Relaxed structures from a DFT study of gaseous Sn(OH); name: hydroxotin

They can include metastable forms and fragments. An ion may have rearranged or come apart. Learned potentials proposed many of the starting structures.

The neutral form of Sn(OH) (1 H, 1 O and 1 Sn atoms, doublet), relaxed in ωB97X-D3(BJ):
3
pbc="F F F"
Sn 0.351 -0.907 1.127
O -0.232 -0.023 -0.548
H -0.119 0.93 -0.579

The cation of Sn(OH) (1 H, 1 O and 1 Sn atoms, charge +1, singlet), relaxed in ωB97X-D3(BJ):
3
pbc="F F F"
Sn 0.313 -1.074 1.088
O -0.055 0.206 -0.211
H -0.258 0.868 -0.877

The anion of Sn(OH) (1 H, 1 O and 1 Sn atoms, charge -1, triplet), relaxed in ωB97X-D3(BJ):
3
pbc="F F F"
Sn 0.379 -0.866 1.194
O -0.279 -0.039 -0.605
H -0.1 0.904 -0.589
